Relaxed surfaces of WSc2C3 (C2/m)

Miller indices refer to the conventional cell with roughly a = 5.6 Å, b = 9.6 Å, c = 5.5 Å, beta = 109.5°. A slab's termination, or an adsorbate's site, needn't be the most stable one. Unless it was free, the lattice is the bulk crystal's, which may come from another functional.

A (131) slab (30 C, 20 Sc and 10 W atoms), relaxed in r2SCAN with the first 24 atoms held:
60
Lattice="7.1501 0 0 2.9229 8.539 0 0 0 26.1712" pbc="T T F"
W 6.085 0.365 12.045
C 4.055 1.126 12.034
Sc 1.812 1.786 12.038
C 6.719 2.445 12.042
W 4.689 3.206 12.03
Sc 7.564 4.628 12.026
C 5.389 5.264 11.957
Sc 3.273 6.055 12.038
Sc 6.133 7.482 12.049
C 3.931 8.22 11.96
C 2.615 3.89 12.116
C 8.307 6.846 12.119
C 6.09 0.296 14.212
C 4.632 3.252 14.215
Sc 3.974 1.087 14.293
Sc 6.834 2.514 14.304
W 2.558 3.936 14.3
C 7.679 4.697 14.289
Sc 5.436 5.357 14.293
C 3.193 6.016 14.296
W 8.313 6.777 14.285
Sc 4.038 8.199 14.281
C 1.858 1.878 14.374
C 6.239 7.461 14.371
Sc 6.111 0.475 7.542
C 3.734 1.13 7.461
C 6.853 2.549 7.534
C 2.308 3.903 7.461
C 5.501 5.308 7.544
Sc 3.319 6.041 7.497
Sc 6.046 7.494 7.503
C 3.977 8.289 7.537
Sc 4.584 3.217 7.558
W 7.458 4.386 7.737
W 1.827 1.736 7.774
C 1.793 1.704 9.716
C 7.456 4.616 9.68
C 3.331 6.113 9.717
C 6.135 0.313 9.803
Sc 3.969 1.041 9.8
Sc 2.548 3.944 9.827
W 5.369 5.379 9.804
C 6.038 7.395 9.755
W 3.946 8.13 9.846
Sc 6.761 2.455 9.856
C 4.67 3.277 9.86
Sc 8.257 6.769 9.854
W 1.774 1.812 16.333
W 6.228 7.719 16.361
Sc 6.191 0.332 16.523
C 2.53 3.82 16.478
C 8.284 6.802 16.471
C 3.921 0.994 16.642
C 7.039 2.41 16.597
Sc 4.631 3.03 16.587
Sc 7.622 4.619 16.607
Sc 3.253 6.043 16.58
C 4.189 8.269 16.564
C 5.675 6.012 17.379
C 5.258 4.847 17.59

A (131) slab (30 C, 20 Sc and 10 W atoms), relaxed in r2SCAN:
60
Lattice="7.1501 0 0 2.9229 8.539 0 0 0 24.0814" pbc="T T F"
C 3.87 7.946 7.432
Sc 5.999 0.298 7.464
Sc 1.747 1.756 7.468
C 6.582 2.502 7.469
C 2.585 3.932 7.465
Sc 7.481 4.579 7.53
C 5.224 5.22 7.524
Sc 6.031 7.384 7.478
C 3.883 1.111 7.62
C 8.269 6.678 7.635
W 4.631 3.195 7.749
W 3.23 5.987 7.755
W 3.775 1.015 9.71
C 4.605 3.098 9.7
C 3.171 6.033 9.699
W 8.178 6.853 9.747
C 6.184 7.495 9.743
C 5.942 0.226 9.766
C 1.836 1.687 9.756
Sc 6.791 2.408 9.778
Sc 2.452 3.853 9.805
Sc 5.375 5.315 9.838
Sc 3.938 8.162 9.792
C 7.508 4.622 9.891
W 7.52 4.609 11.917
Sc 6.03 0.341 12.039
C 3.809 1.085 11.967
C 6.87 2.507 12.042
Sc 4.637 3.182 12.041
C 2.404 3.858 12.039
Sc 3.245 6.024 12.042
C 8.219 6.67 11.951
Sc 6.099 7.452 12.041
C 5.465 5.28 12.114
C 3.979 8.234 12.131
W 1.754 1.756 12.164
Sc 3.899 1.05 14.244
C 1.767 1.743 14.191
Sc 6.822 2.512 14.276
Sc 2.483 3.957 14.304
C 7.438 4.678 14.325
C 3.332 6.139 14.316
Sc 8.259 6.742 14.29
C 6.013 7.409 14.338
W 4.019 8.051 14.335
C 6.103 0.332 14.382
C 4.67 3.267 14.381
W 5.499 5.35 14.372
W 6.045 0.378 16.327
W 4.644 3.17 16.332
C 3.928 8.225 16.446
C 5.392 5.253 16.462
C 4.05 1.144 16.558
Sc 1.793 1.786 16.551
C 6.689 2.432 16.616
C 2.692 3.863 16.613
Sc 7.528 4.609 16.613
Sc 3.276 6.067 16.617
C 8.327 6.958 16.649
Sc 6.167 7.519 16.603

A (10-1) slab (30 C, 20 Sc and 10 W atoms), relaxed in r2SCAN with the first 24 atoms held:
60
Lattice="6.4026 0 0 0 9.5303 0 0 0 26.1809" pbc="T T F"
C 1.767 0 12.038
Sc 0.056 1.572 12.045
W 3.257 1.599 12.045
C 4.802 3.117 11.962
Sc 0.056 4.765 12.045
Sc 3.257 4.765 12.045
C 4.802 6.413 11.962
W 3.257 7.932 12.045
Sc 0.056 7.959 12.045
C 4.747 0 12.051
C 1.712 3.117 12.127
C 1.712 6.413 12.127
C 3.229 1.648 14.219
C 3.229 7.882 14.219
Sc 1.684 0 14.301
Sc 4.885 0 14.301
W 1.684 3.167 14.301
Sc 4.885 3.193 14.301
C 0.194 4.765 14.295
C 3.174 4.765 14.307
Sc 4.885 6.337 14.301
W 1.684 6.364 14.301
C 0.139 1.648 14.383
C 0.139 7.882 14.383
Sc 3.212 1.543 7.54
C 1.496 3.029 7.469
Sc 3.34 4.639 7.494
Sc 6.397 4.713 7.512
C 4.928 6.442 7.523
C 1.427 9.447 7.458
C 4.882 9.488 7.539
C 4.888 3.07 7.565
Sc 3.222 7.946 7.576
W 6.254 8.116 7.749
W 0.055 1.635 7.775
C 0.008 1.65 9.715
C 3.338 4.759 9.716
C 6.36 7.913 9.691
Sc 1.642 3.216 9.816
W 4.773 3.185 9.845
C 6.329 4.797 9.761
W 4.835 6.291 9.82
C 3.254 7.874 9.832
Sc 1.678 9.52 9.819
Sc 4.784 0.012 9.86
C 3.293 1.647 9.85
Sc 1.648 6.325 9.861
W 0.04 7.911 16.345
W 0.253 1.404 16.364
C 1.633 3.114 16.457
C 1.599 6.471 16.514
C 1.649 0.033 16.638
C 5.066 0.008 16.586
Sc 3.285 1.595 16.585
Sc 0.088 4.821 16.606
Sc 3.129 4.93 16.598
C 5.005 6.535 16.601
Sc 3.301 8.001 16.552
C 5.371 2.728 17.293
C 4.495 3.575 17.609
